Relaxed structures from a DFT study of SiH4 adsorbed on bare β-Mo2N(001)

They can include metastable forms and reference structures, such as a clean host or a free molecule. Learned potentials proposed many of the starting structures, and made any amorphous part.

A slab (H4Mo64N32Si), relaxed in r2SCAN+rVV10 with the first 48 atoms held:
101
Lattice="12.0144 0 0 0 12.0144 0 0 0 23" pbc="T T F"
Mo 3.004 0 5
Mo 9.011 0 5
Mo 0 3.004 5
Mo 6.007 3.004 5
Mo 3.004 6.007 5
Mo 9.011 6.007 5
Mo 0 9.011 5
Mo 6.007 9.011 5
N 4.505 1.502 5.111
N 10.513 1.502 5.111
N 1.502 4.505 5.111
N 7.509 4.505 5.111
N 4.505 7.509 5.111
N 10.513 7.509 5.111
N 1.502 10.513 5.111
N 7.509 10.513 5.111
Mo 0 0 5.221
Mo 6.007 0 5.221
Mo 3.004 3.004 5.221
Mo 9.011 3.004 5.221
Mo 0 6.007 5.221
Mo 6.007 6.007 5.221
Mo 3.004 9.011 5.221
Mo 9.011 9.011 5.221
Mo 1.502 1.502 6.975
Mo 7.509 1.502 6.975
Mo 4.505 4.505 6.975
Mo 10.513 4.505 6.975
Mo 1.502 7.509 6.975
Mo 7.509 7.509 6.975
Mo 4.505 10.513 6.975
Mo 10.513 10.513 6.975
N 3.004 0 7.085
N 9.011 0 7.085
N 0 3.004 7.085
N 6.007 3.004 7.085
N 3.004 6.007 7.085
N 9.011 6.007 7.085
N 0 9.011 7.085
N 6.007 9.011 7.085
Mo 4.505 1.502 7.196
Mo 10.513 1.502 7.196
Mo 1.502 4.505 7.196
Mo 7.509 4.505 7.196
Mo 4.505 7.509 7.196
Mo 10.513 7.509 7.196
Mo 1.502 10.513 7.196
Mo 7.509 10.513 7.196
N 1.511 1.494 9.016
N 10.505 4.514 9.016
N 7.521 1.508 9.077
N 4.497 4.499 9.082
N 1.496 7.5 9.082
N 7.51 7.517 9.084
N 4.513 10.513 9.084
N 10.519 10.525 9.077
Mo 0.026 0.025 9.151
Mo 6.026 0.004 9.195
Mo 2.969 2.971 9.193
Mo 9.036 3.029 9.151
Mo 5.991 6.011 9.189
Mo 11.983 5.972 9.193
Mo 3.007 8.994 9.188
Mo 9.015 9.03 9.195
Mo 0.025 3.028 9.283
Mo 6.012 3.009 9.305
Mo 3.034 6.037 9.299
Mo 9.005 6.013 9.313
Mo 0.006 9.016 9.304
Mo 6.006 9.01 9.313
Mo 3.01 12.008 9.313
Mo 8.976 11.979 9.293
Mo 4.522 1.504 10.972
Mo 10.543 1.532 11.049
Mo 1.474 4.478 11.04
Mo 7.502 4.5 10.969
Mo 4.497 7.5 10.971
Mo 10.515 7.525 10.971
Mo 1.496 10.505 10.969
Mo 7.509 10.512 10.965
Mo 7.444 1.452 11.065
Mo 4.545 4.538 11.066
Mo 1.534 7.548 11.066
Mo 7.523 7.476 11.065
Mo 10.463 10.446 11.065
Mo 4.473 10.526 11.065
Mo 1.442 1.601 11.16
N 8.93 3.011 11.245
Mo 10.611 4.444 11.16
N 0.008 11.934 11.244
N 3.075 3.016 11.317
N 0.013 6.078 11.317
N 6.009 6.029 11.391
N 3.025 9.012 11.391
N 8.972 8.989 11.398
N 5.986 11.975 11.399
Si 11.912 2.899 12.69
H 1.34 1.572 12.924
H 10.666 1.656 12.858
H 10.584 4.341 12.924
H 0.044 3.046 14.162

A slab (H4Mo64N32Si), relaxed in r2SCAN+rVV10 with the first 48 atoms held:
101
Lattice="12.0144 0 0 0 12.0144 0 0 0 23" pbc="T T F"
Mo 3.004 0 5
Mo 9.011 0 5
Mo 0 3.004 5
Mo 6.007 3.004 5
Mo 3.004 6.007 5
Mo 9.011 6.007 5
Mo 0 9.011 5
Mo 6.007 9.011 5
N 4.505 1.502 5.111
N 10.513 1.502 5.111
N 1.502 4.505 5.111
N 7.509 4.505 5.111
N 4.505 7.509 5.111
N 10.513 7.509 5.111
N 1.502 10.513 5.111
N 7.509 10.513 5.111
Mo 0 0 5.221
Mo 6.007 0 5.221
Mo 3.004 3.004 5.221
Mo 9.011 3.004 5.221
Mo 0 6.007 5.221
Mo 6.007 6.007 5.221
Mo 3.004 9.011 5.221
Mo 9.011 9.011 5.221
Mo 1.502 1.502 6.975
Mo 7.509 1.502 6.975
Mo 4.505 4.505 6.975
Mo 10.513 4.505 6.975
Mo 1.502 7.509 6.975
Mo 7.509 7.509 6.975
Mo 4.505 10.513 6.975
Mo 10.513 10.513 6.975
N 3.004 0 7.085
N 9.011 0 7.085
N 0 3.004 7.085
N 6.007 3.004 7.085
N 3.004 6.007 7.085
N 9.011 6.007 7.085
N 0 9.011 7.085
N 6.007 9.011 7.085
Mo 4.505 1.502 7.196
Mo 10.513 1.502 7.196
Mo 1.502 4.505 7.196
Mo 7.509 4.505 7.196
Mo 4.505 7.509 7.196
Mo 10.513 7.509 7.196
Mo 1.502 10.513 7.196
Mo 7.509 10.513 7.196
N 4.499 4.513 9.009
N 1.516 1.508 9.078
N 7.511 1.499 9.082
N 10.505 4.499 9.076
N 1.497 7.514 9.08
N 7.503 7.494 9.077
N 4.512 10.521 9.076
N 10.521 10.503 9.08
Mo 3.035 3.029 9.172
Mo 9.016 2.97 9.18
Mo 5.985 5.977 9.165
Mo 12.001 6.007 9.186
Mo 3.003 9.025 9.187
Mo 9.014 8.984 9.186
Mo 0.025 12.011 9.185
Mo 6.04 12.01 9.18
Mo 5.996 3.015 9.256
Mo 12.013 2.999 9.304
Mo 2.992 6.017 9.307
Mo 9.04 6.033 9.3
Mo 0.002 9.009 9.312
Mo 6.01 9.012 9.304
Mo 2.978 11.985 9.3
Mo 9.028 11.997 9.29
Mo 10.523 1.496 10.976
Mo 1.487 4.503 10.975
Mo 4.508 7.523 10.974
Mo 10.51 7.502 10.967
Mo 1.51 10.515 10.967
Mo 7.516 10.502 10.975
Mo 1.448 1.462 11.065
Mo 4.546 1.542 11.07
Mo 7.446 1.565 11.086
Mo 4.566 4.438 11.135
Mo 7.466 4.465 11.068
Mo 10.562 4.521 11.064
Mo 1.528 7.483 11.062
Mo 7.55 7.565 11.063
Mo 4.492 10.461 11.064
Mo 10.494 10.534 11.063
N 2.915 3.01 11.279
N 9.098 2.978 11.312
N 5.999 6.093 11.27
N 6.034 11.927 11.312
N 0.004 6.034 11.386
N 2.978 9.006 11.386
N 9.048 9.017 11.395
N 12.01 11.979 11.395
Si 5.958 3.053 12.644
H 4.592 1.663 12.823
H 7.341 4.419 12.822
H 4.693 4.318 12.934
H 6.14 2.871 14.11

A slab (H4Mo64N32Si), relaxed in r2SCAN+rVV10 with the first 48 atoms held:
101
Lattice="12.0144 0 0 0 12.0144 0 0 0 23" pbc="T T F"
Mo 3.004 0 5
Mo 9.011 0 5
Mo 0 3.004 5
Mo 6.007 3.004 5
Mo 3.004 6.007 5
Mo 9.011 6.007 5
Mo 0 9.011 5
Mo 6.007 9.011 5
N 4.505 1.502 5.111
N 10.513 1.502 5.111
N 1.502 4.505 5.111
N 7.509 4.505 5.111
N 4.505 7.509 5.111
N 10.513 7.509 5.111
N 1.502 10.513 5.111
N 7.509 10.513 5.111
Mo 0 0 5.221
Mo 6.007 0 5.221
Mo 3.004 3.004 5.221
Mo 9.011 3.004 5.221
Mo 0 6.007 5.221
Mo 6.007 6.007 5.221
Mo 3.004 9.011 5.221
Mo 9.011 9.011 5.221
Mo 1.502 1.502 6.975
Mo 7.509 1.502 6.975
Mo 4.505 4.505 6.975
Mo 10.513 4.505 6.975
Mo 1.502 7.509 6.975
Mo 7.509 7.509 6.975
Mo 4.505 10.513 6.975
Mo 10.513 10.513 6.975
N 3.004 0 7.085
N 9.011 0 7.085
N 0 3.004 7.085
N 6.007 3.004 7.085
N 3.004 6.007 7.085
N 9.011 6.007 7.085
N 0 9.011 7.085
N 6.007 9.011 7.085
Mo 4.505 1.502 7.196
Mo 10.513 1.502 7.196
Mo 1.502 4.505 7.196
Mo 7.509 4.505 7.196
Mo 4.505 7.509 7.196
Mo 10.513 7.509 7.196
Mo 1.502 10.513 7.196
Mo 7.509 10.513 7.196
N 10.516 10.522 9.05
Mo 11.996 0.018 9.051
N 1.493 1.499 9.051
N 7.509 1.506 9.073
N 4.495 4.497 9.093
N 10.509 4.506 9.073
N 1.497 7.506 9.08
N 7.518 7.52 9.092
N 4.508 10.517 9.08
Mo 6.01 0.002 9.19
Mo 2.975 2.975 9.209
Mo 8.99 3.024 9.175
Mo -0.001 6.005 9.19
Mo 6.008 6.006 9.184
Mo 3.021 8.993 9.183
Mo 9.04 9.039 9.208
Mo 3.004 0.018 9.315
Mo 0.027 3.027 9.311
Mo 5.996 2.999 9.305
Mo 2.999 5.999 9.308
Mo 9.016 6.019 9.305
Mo 6.015 9.016 9.308
Mo 11.997 9.01 9.315
Mo 8.988 11.989 9.311
Mo 4.518 1.498 10.981
Mo 10.476 1.539 10.974
Mo 1.506 4.522 10.974
Mo 7.51 4.504 10.966
Mo 4.519 7.496 10.964
Mo 10.516 7.496 10.981
Mo 1.564 10.451 10.954
Mo 7.493 10.508 10.974
Mo 7.482 1.5 11.057
Mo 1.553 1.598 11.117
Mo 4.535 4.526 11.076
Mo 10.514 4.533 11.057
Mo 1.498 7.538 11.063
Mo 7.488 7.48 11.075
Mo 4.476 10.516 11.063
Mo 10.416 10.461 11.117
N 0.08 11.936 11.178
N 8.979 3.035 11.339
N 3.058 3.054 11.393
N 0.012 6.017 11.373
N 6.011 6.003 11.395
N 3.049 8.966 11.384
N 8.96 8.957 11.393
N 5.998 12.003 11.373
Si 11.765 0.251 12.894
H 1.058 1.313 12.923
H 10.642 1.373 12.889
H 10.702 10.956 12.923
H 0.072 11.939 14.304

A slab (H4Mo64N32Si), relaxed in rev-vdW-DF2 with the first 48 atoms held:
101
Lattice="12.0456 0 0 0 12.0456 0 0 0 23.0598" pbc="T T F"
Mo 3.012 0 5.013
Mo 9.034 0 5.013
Mo 0 3.012 5.013
Mo 6.023 3.012 5.013
Mo 3.012 6.023 5.013
Mo 9.034 6.023 5.013
Mo 0 9.034 5.013
Mo 6.023 9.034 5.013
N 4.517 1.506 5.124
N 10.54 1.506 5.124
N 1.506 4.517 5.124
N 7.529 4.517 5.124
N 4.517 7.529 5.124
N 10.54 7.529 5.124
N 1.506 10.54 5.124
N 7.529 10.54 5.124
Mo 0 0 5.235
Mo 6.023 0 5.235
Mo 3.012 3.012 5.235
Mo 9.034 3.012 5.235
Mo 0 6.023 5.235
Mo 6.023 6.023 5.235
Mo 3.012 9.034 5.235
Mo 9.034 9.034 5.235
Mo 1.506 1.506 6.993
Mo 7.529 1.506 6.993
Mo 4.517 4.517 6.993
Mo 10.54 4.517 6.993
Mo 1.506 7.529 6.993
Mo 7.529 7.529 6.993
Mo 4.517 10.54 6.993
Mo 10.54 10.54 6.993
N 3.012 0 7.103
N 9.034 0 7.103
N 0 3.012 7.103
N 6.023 3.012 7.103
N 3.012 6.023 7.103
N 9.034 6.023 7.103
N 0 9.034 7.103
N 6.023 9.034 7.103
Mo 4.517 1.506 7.215
Mo 10.54 1.506 7.215
Mo 1.506 4.517 7.215
Mo 7.529 4.517 7.215
Mo 4.517 7.529 7.215
Mo 10.54 7.529 7.215
Mo 1.506 10.54 7.215
Mo 7.529 10.54 7.215
N 1.504 1.504 9.069
N 7.53 1.504 9.105
N 4.514 4.514 9.115
N 10.541 4.513 9.107
N 1.504 7.53 9.105
N 7.535 7.535 9.112
N 4.513 10.541 9.107
N 10.544 10.544 9.096
Mo 3.003 3.002 9.207
Mo 9.03 3.017 9.217
Mo 6.024 6.026 9.204
Mo 12.043 6.025 9.204
Mo 3.018 9.029 9.217
Mo 9.04 9.039 9.2
Mo 6.024 12.044 9.204
Mo 12.037 12.038 9.197
Mo 3.021 0.025 9.331
Mo 0.024 3.02 9.33
Mo 6.032 3.016 9.329
Mo 3.018 6.034 9.329
Mo 9.031 6.015 9.328
Mo 6.013 9.029 9.328
Mo 12.03 9.02 9.32
Mo 9.021 12.032 9.32
Mo 4.556 1.511 11.004
Mo 7.534 4.518 11.019
Mo 1.511 4.556 11.003
Mo 4.518 7.534 11.02
Mo 10.539 7.516 11.001
Mo 7.516 10.539 11
Mo 7.536 1.491 11.098
Mo 10.559 1.533 11.067
Mo 1.609 1.61 11.12
Mo 4.546 4.546 11.106
Mo 10.553 4.512 11.098
Mo 1.491 7.536 11.098
Mo 7.505 7.505 11.106
Mo 10.415 10.416 11.094
Mo 1.533 10.558 11.066
Mo 4.512 10.553 11.098
N 11.985 11.985 11.278
N 9.012 3.034 11.382
N 3.074 3.074 11.38
N 6.024 6.023 11.401
N 12.041 6.028 11.392
N 3.034 9.012 11.382
N 8.969 8.969 11.418
N 6.029 12.041 11.392
H 10.958 1.338 12.909
H 1.338 10.957 12.909
Si 0.261 0.261 12.983
H 1.371 1.371 13.106
H 11.878 11.876 14.344

A slab (H4Mo64N32Si), relaxed in vdW-DF2 with the first 48 atoms held:
101
Lattice="12.3616 0 0 0 12.3616 0 0 0 23.6647" pbc="T T F"
Mo 3.091 0 5.145
Mo 9.271 0 5.145
Mo 0 3.091 5.145
Mo 6.181 3.091 5.145
Mo 3.091 6.181 5.145
Mo 9.271 6.181 5.145
Mo 0 9.271 5.145
Mo 6.181 9.271 5.145
N 4.635 1.545 5.259
N 10.817 1.545 5.259
N 1.545 4.635 5.259
N 7.726 4.635 5.259
N 4.635 7.726 5.259
N 10.817 7.726 5.259
N 1.545 10.817 5.259
N 7.726 10.817 5.259
Mo 0 0 5.372
Mo 6.181 0 5.372
Mo 3.091 3.091 5.372
Mo 9.271 3.091 5.372
Mo 0 6.181 5.372
Mo 6.181 6.181 5.372
Mo 3.091 9.271 5.372
Mo 9.271 9.271 5.372
Mo 1.545 1.545 7.177
Mo 7.726 1.545 7.177
Mo 4.635 4.635 7.177
Mo 10.817 4.635 7.177
Mo 1.545 7.726 7.177
Mo 7.726 7.726 7.177
Mo 4.635 10.817 7.177
Mo 10.817 10.817 7.177
N 3.091 0 7.29
N 9.271 0 7.29
N 0 3.091 7.29
N 6.181 3.091 7.29
N 3.091 6.181 7.29
N 9.271 6.181 7.29
N 0 9.271 7.29
N 6.181 9.271 7.29
Mo 4.635 1.545 7.404
Mo 10.817 1.545 7.404
Mo 1.545 4.635 7.404
Mo 7.726 4.635 7.404
Mo 4.635 7.726 7.404
Mo 10.817 7.726 7.404
Mo 1.545 10.817 7.404
Mo 7.726 10.817 7.404
N 1.54 1.54 9.335
N 7.728 1.544 9.356
N 4.632 4.632 9.374
N 10.817 4.629 9.358
N 1.544 7.728 9.356
N 7.736 7.736 9.367
Mo 9.276 9.275 9.441
N 4.629 10.817 9.358
N 10.829 10.829 9.351
Mo 3.083 3.082 9.457
Mo 9.264 3.099 9.466
Mo 6.184 6.186 9.45
Mo 12.357 6.184 9.451
Mo 3.1 9.262 9.466
Mo 12.348 12.349 9.467
Mo 6.183 12.359 9.451
Mo 3.105 0.035 9.62
Mo 0.034 3.104 9.619
Mo 6.202 3.105 9.619
Mo 3.107 6.204 9.619
Mo 9.259 6.161 9.616
Mo 12.331 9.246 9.608
Mo 6.159 9.257 9.616
Mo 9.248 12.333 9.608
Mo 4.693 1.545 11.305
Mo 7.735 4.632 11.328
Mo 1.545 4.693 11.304
Mo 4.632 7.735 11.329
Mo 10.821 7.703 11.305
Mo 7.703 10.821 11.304
Mo 7.746 1.52 11.404
Mo 10.844 1.573 11.371
Mo 1.699 1.7 11.419
Mo 10.837 4.618 11.403
Mo 4.67 4.67 11.417
Mo 1.52 7.746 11.404
Mo 7.69 7.69 11.414
Mo 10.64 10.64 11.407
Mo 1.573 10.843 11.37
Mo 4.618 10.837 11.403
N 12.262 12.262 11.64
N 9.245 3.117 11.685
N 3.178 3.178 11.704
N 6.178 6.177 11.713
N 12.354 6.186 11.7
N 3.117 9.245 11.685
N 9.175 9.175 11.733
N 6.187 12.354 11.7
H 11.309 1.379 13.246
H 1.379 11.308 13.246
Si 0.253 0.253 13.333
H 1.337 1.337 13.483
H 12.107 12.105 14.622

A slab (H4Mo64N32Si), relaxed in RPBE with the first 48 atoms held:
101
Lattice="12.137 0 0 0 12.137 0 0 0 23.2346" pbc="T T F"
Mo 3.035 0 5.051
Mo 9.103 0 5.051
Mo 0 3.035 5.051
Mo 6.068 3.035 5.051
Mo 3.035 6.068 5.051
Mo 9.103 6.068 5.051
Mo 0 9.103 5.051
Mo 6.068 9.103 5.051
N 4.551 1.517 5.163
N 10.62 1.517 5.163
N 1.517 4.551 5.163
N 7.586 4.551 5.163
N 4.551 7.586 5.163
N 10.62 7.586 5.163
N 1.517 10.62 5.163
N 7.586 10.62 5.163
Mo 0 0 5.274
Mo 6.068 0 5.274
Mo 3.035 3.035 5.274
Mo 9.103 3.035 5.274
Mo 0 6.068 5.274
Mo 6.068 6.068 5.274
Mo 3.035 9.103 5.274
Mo 9.103 9.103 5.274
Mo 1.517 1.517 7.046
Mo 7.586 1.517 7.046
Mo 4.551 4.551 7.046
Mo 10.62 4.551 7.046
Mo 1.517 7.586 7.046
Mo 7.586 7.586 7.046
Mo 4.551 10.62 7.046
Mo 10.62 10.62 7.046
N 3.035 0 7.157
N 9.103 0 7.157
N 0 3.035 7.157
N 6.068 3.035 7.157
N 3.035 6.068 7.157
N 9.103 6.068 7.157
N 0 9.103 7.157
N 6.068 9.103 7.157
Mo 4.551 1.517 7.269
Mo 10.62 1.517 7.269
Mo 1.517 4.551 7.269
Mo 7.586 4.551 7.269
Mo 4.551 7.586 7.269
Mo 10.62 7.586 7.269
Mo 1.517 10.62 7.269
Mo 7.586 10.62 7.269
N 1.516 1.516 9.145
N 7.587 1.515 9.178
N 10.621 4.545 9.179
N 4.55 4.55 9.188
N 1.515 7.587 9.178
N 7.591 7.591 9.186
N 4.545 10.621 9.179
N 10.623 10.623 9.168
Mo 3.028 3.027 9.289
Mo 9.1 3.038 9.305
Mo 6.07 6.072 9.29
Mo 12.133 6.072 9.291
Mo 3.039 9.099 9.305
Mo 9.105 9.104 9.278
Mo 6.071 12.134 9.291
Mo 12.126 12.127 9.298
Mo 3.043 0.028 9.409
Mo 0.027 3.042 9.408
Mo 6.083 3.042 9.404
Mo 3.044 6.085 9.404
Mo 9.098 6.057 9.403
Mo 6.055 9.096 9.403
Mo 12.119 9.087 9.393
Mo 9.088 12.121 9.393
Mo 4.598 1.52 11.082
Mo 7.593 4.549 11.102
Mo 1.52 4.598 11.081
Mo 4.549 7.593 11.103
Mo 10.619 7.568 11.079
Mo 7.568 10.619 11.078
Mo 7.597 1.501 11.177
Mo 10.649 1.545 11.168
Mo 1.633 1.635 11.203
Mo 10.635 4.544 11.176
Mo 4.582 4.582 11.184
Mo 1.501 7.597 11.177
Mo 7.558 7.558 11.185
Mo 10.483 10.484 11.171
Mo 1.545 10.648 11.167
Mo 4.544 10.635 11.176
N 12.047 12.047 11.395
N 3.103 3.103 11.48
N 9.082 3.059 11.488
N 6.069 6.068 11.507
N 12.133 6.075 11.501
N 9.031 9.031 11.517
N 3.059 9.082 11.488
N 6.076 12.133 11.501
H 11.06 1.358 13.019
H 1.358 11.059 13.019
Si 0.295 0.295 13.081
H 1.407 1.407 13.21
H 12.015 12.013 14.453

A slab (H4Mo64N32Si), relaxed in rev-vdW-DF2 with the first 48 atoms held:
101
Lattice="12.0456 0 0 0 12.0456 0 0 0 23.0598" pbc="T T F"
Mo 3.012 0 5.013
Mo 9.034 0 5.013
Mo 0 3.012 5.013
Mo 6.023 3.012 5.013
Mo 3.012 6.023 5.013
Mo 9.034 6.023 5.013
Mo 0 9.034 5.013
Mo 6.023 9.034 5.013
N 4.517 1.506 5.124
N 10.54 1.506 5.124
N 1.506 4.517 5.124
N 7.529 4.517 5.124
N 4.517 7.529 5.124
N 10.54 7.529 5.124
N 1.506 10.54 5.124
N 7.529 10.54 5.124
Mo 0 0 5.235
Mo 6.023 0 5.235
Mo 3.012 3.012 5.235
Mo 9.034 3.012 5.235
Mo 0 6.023 5.235
Mo 6.023 6.023 5.235
Mo 3.012 9.034 5.235
Mo 9.034 9.034 5.235
Mo 1.506 1.506 6.993
Mo 7.529 1.506 6.993
Mo 4.517 4.517 6.993
Mo 10.54 4.517 6.993
Mo 1.506 7.529 6.993
Mo 7.529 7.529 6.993
Mo 4.517 10.54 6.993
Mo 10.54 10.54 6.993
N 3.012 0 7.103
N 9.034 0 7.103
N 0 3.012 7.103
N 6.023 3.012 7.103
N 3.012 6.023 7.103
N 9.034 6.023 7.103
N 0 9.034 7.103
N 6.023 9.034 7.103
Mo 4.517 1.506 7.215
Mo 10.54 1.506 7.215
Mo 1.506 4.517 7.215
Mo 7.529 4.517 7.215
Mo 4.517 7.529 7.215
Mo 10.54 7.529 7.215
Mo 1.506 10.54 7.215
Mo 7.529 10.54 7.215
N 4.511 4.523 9.037
N 1.517 1.51 9.105
N 7.531 1.503 9.106
N 10.534 4.511 9.104
N 1.502 7.532 9.107
N 7.524 7.517 9.104
N 4.523 10.546 9.104
N 10.548 10.532 9.104
Mo 3.038 3.032 9.197
Mo 9.038 2.982 9.206
Mo 6.003 5.996 9.195
Mo 12.037 6.022 9.209
Mo 3.012 9.043 9.209
Mo 9.038 9.013 9.207
Mo 0.021 12.042 9.207
Mo 6.053 12.042 9.206
Mo 0 3.009 9.326
Mo 6.012 3.023 9.271
Mo 3.003 6.03 9.325
Mo 9.058 6.043 9.317
Mo 0.002 9.032 9.33
Mo 6.025 9.034 9.325
Mo 2.991 12.022 9.317
Mo 9.049 12.031 9.312
Mo 10.551 1.496 11.016
Mo 1.49 4.519 11.016
Mo 4.516 7.543 11.015
Mo 10.537 7.521 11.006
Mo 1.513 10.543 11.006
Mo 7.538 10.529 11.016
Mo 1.461 1.471 11.097
Mo 4.557 1.544 11.1
Mo 7.471 1.563 11.117
Mo 7.49 4.477 11.1
Mo 10.583 4.53 11.097
Mo 1.525 7.509 11.097
Mo 7.564 7.574 11.097
Mo 4.505 10.496 11.097
Mo 10.524 10.556 11.096
Mo 4.575 4.457 11.164
N 2.932 3.02 11.306
N 9.115 2.986 11.339
N 6.014 6.101 11.304
N 6.049 11.965 11.339
N 0.002 6.046 11.403
N 2.988 9.032 11.403
N 9.066 9.036 11.41
N -0.001 12.014 11.41
Si 5.977 3.057 12.691
H 4.592 1.655 12.864
H 7.376 4.443 12.864
H 4.71 4.323 12.976
H 6.159 2.876 14.166

A slab (H4Mo64N32Si), relaxed in vdW-DF2 with the first 48 atoms held:
101
Lattice="12.3616 0 0 0 12.3616 0 0 0 23.6647" pbc="T T F"
Mo 3.091 0 5.145
Mo 9.271 0 5.145
Mo 0 3.091 5.145
Mo 6.181 3.091 5.145
Mo 3.091 6.181 5.145
Mo 9.271 6.181 5.145
Mo 0 9.271 5.145
Mo 6.181 9.271 5.145
N 4.635 1.545 5.259
N 10.817 1.545 5.259
N 1.545 4.635 5.259
N 7.726 4.635 5.259
N 4.635 7.726 5.259
N 10.817 7.726 5.259
N 1.545 10.817 5.259
N 7.726 10.817 5.259
Mo 0 0 5.372
Mo 6.181 0 5.372
Mo 3.091 3.091 5.372
Mo 9.271 3.091 5.372
Mo 0 6.181 5.372
Mo 6.181 6.181 5.372
Mo 3.091 9.271 5.372
Mo 9.271 9.271 5.372
Mo 1.545 1.545 7.177
Mo 7.726 1.545 7.177
Mo 4.635 4.635 7.177
Mo 10.817 4.635 7.177
Mo 1.545 7.726 7.177
Mo 7.726 7.726 7.177
Mo 4.635 10.817 7.177
Mo 10.817 10.817 7.177
N 3.091 0 7.29
N 9.271 0 7.29
N 0 3.091 7.29
N 6.181 3.091 7.29
N 3.091 6.181 7.29
N 9.271 6.181 7.29
N 0 9.271 7.29
N 6.181 9.271 7.29
Mo 4.635 1.545 7.404
Mo 10.817 1.545 7.404
Mo 1.545 4.635 7.404
Mo 7.726 4.635 7.404
Mo 4.635 7.726 7.404
Mo 10.817 7.726 7.404
Mo 1.545 10.817 7.404
Mo 7.726 10.817 7.404
N 4.626 4.645 9.277
N 7.732 1.539 9.352
N 1.564 1.555 9.359
Mo 3.129 3.118 9.448
N 10.805 4.626 9.356
Mo 6.154 6.143 9.447
N 1.542 7.73 9.364
N 7.716 7.707 9.358
N 4.645 10.828 9.356
N 10.826 10.807 9.361
Mo 6.168 3.104 9.538
Mo 9.273 3.053 9.454
Mo 12.349 6.179 9.461
Mo 9.273 9.245 9.458
Mo 3.092 9.284 9.461
Mo 0.025 12.36 9.458
Mo 6.219 12.36 9.454
Mo 12.359 3.085 9.612
Mo 3.079 6.192 9.618
Mo 9.309 6.216 9.605
Mo 0.002 9.269 9.622
Mo 6.187 9.275 9.611
Mo 3.055 12.324 9.605
Mo 9.289 12.345 9.6
Mo 10.824 1.545 11.323
Mo 1.531 4.629 11.321
Mo 4.643 7.74 11.32
Mo 10.813 7.717 11.315
Mo 1.554 10.82 11.315
Mo 7.726 10.809 11.323
Mo 1.478 1.486 11.405
Mo 4.678 1.584 11.424
Mo 7.646 1.626 11.42
Mo 7.686 4.594 11.424
Mo 10.88 4.67 11.404
Mo 1.573 7.698 11.408
Mo 7.786 7.794 11.404
Mo 4.602 10.752 11.404
Mo 10.793 10.84 11.406
Mo 4.716 4.553 11.478
N 2.988 3.098 11.597
N 9.372 3.066 11.629
N 6.172 6.282 11.594
N 6.205 12.261 11.628
N 0.008 6.217 11.721
N 3.055 9.263 11.721
N 9.316 9.283 11.728
N 12.351 12.317 11.727
Si 6.132 3.14 13.034
H 4.692 1.674 13.198
H 7.591 4.577 13.198
H 4.847 4.424 13.295
H 6.288 2.983 14.501

A slab (H4Mo64N32Si), relaxed in RPBE with the first 48 atoms held:
101
Lattice="12.137 0 0 0 12.137 0 0 0 23.2346" pbc="T T F"
Mo 3.035 0 5.051
Mo 9.103 0 5.051
Mo 0 3.035 5.051
Mo 6.068 3.035 5.051
Mo 3.035 6.068 5.051
Mo 9.103 6.068 5.051
Mo 0 9.103 5.051
Mo 6.068 9.103 5.051
N 4.551 1.517 5.163
N 10.62 1.517 5.163
N 1.517 4.551 5.163
N 7.586 4.551 5.163
N 4.551 7.586 5.163
N 10.62 7.586 5.163
N 1.517 10.62 5.163
N 7.586 10.62 5.163
Mo 0 0 5.274
Mo 6.068 0 5.274
Mo 3.035 3.035 5.274
Mo 9.103 3.035 5.274
Mo 0 6.068 5.274
Mo 6.068 6.068 5.274
Mo 3.035 9.103 5.274
Mo 9.103 9.103 5.274
Mo 1.517 1.517 7.046
Mo 7.586 1.517 7.046
Mo 4.551 4.551 7.046
Mo 10.62 4.551 7.046
Mo 1.517 7.586 7.046
Mo 7.586 7.586 7.046
Mo 4.551 10.62 7.046
Mo 10.62 10.62 7.046
N 3.035 0 7.157
N 9.103 0 7.157
N 0 3.035 7.157
N 6.068 3.035 7.157
N 3.035 6.068 7.157
N 9.103 6.068 7.157
N 0 9.103 7.157
N 6.068 9.103 7.157
Mo 4.551 1.517 7.269
Mo 10.62 1.517 7.269
Mo 1.517 4.551 7.269
Mo 7.586 4.551 7.269
Mo 4.551 7.586 7.269
Mo 10.62 7.586 7.269
Mo 1.517 10.62 7.269
Mo 7.586 10.62 7.269
N 4.546 4.557 9.106
N 1.529 1.52 9.176
N 7.588 1.515 9.182
N 10.614 4.546 9.176
N 1.513 7.59 9.178
N 7.582 7.574 9.175
N 4.557 10.626 9.176
N 10.628 10.612 9.177
Mo 6.055 3.047 9.347
Mo 9.108 3.001 9.295
Mo 3.066 3.06 9.286
Mo 6.044 6.037 9.285
Mo 12.125 6.07 9.294
Mo 3.033 9.116 9.294
Mo 9.108 9.079 9.291
Mo 0.024 12.131 9.291
Mo 6.102 12.132 9.295
Mo 12.136 3.03 9.398
Mo 3.025 6.078 9.401
Mo 9.13 6.092 9.391
Mo 0.002 9.101 9.405
Mo 6.073 9.104 9.398
Mo 3.011 12.11 9.391
Mo 9.118 12.122 9.385
Mo 10.632 1.509 11.098
Mo 1.502 4.553 11.097
Mo 4.551 7.601 11.097
Mo 10.617 7.577 11.088
Mo 1.526 10.623 11.088
Mo 7.594 10.608 11.098
Mo 1.468 1.481 11.174
Mo 4.596 1.56 11.197
Mo 7.523 1.581 11.2
Mo 7.542 4.507 11.197
Mo 10.666 4.564 11.175
Mo 1.54 7.563 11.173
Mo 7.622 7.635 11.173
Mo 4.539 10.573 11.175
Mo 10.603 10.637 11.173
Mo 4.612 4.489 11.255
N 2.943 3.044 11.407
N 9.195 3.005 11.443
N 6.058 6.159 11.406
N 6.099 12.045 11.443
N 0.002 6.093 11.508
N 3.011 9.101 11.508
N 9.136 9.103 11.514
N -0.001 12.104 11.515
Si 6.017 3.086 12.779
H 4.639 1.68 12.961
H 7.42 4.463 12.961
H 4.739 4.364 13.064
H 6.187 2.916 14.261
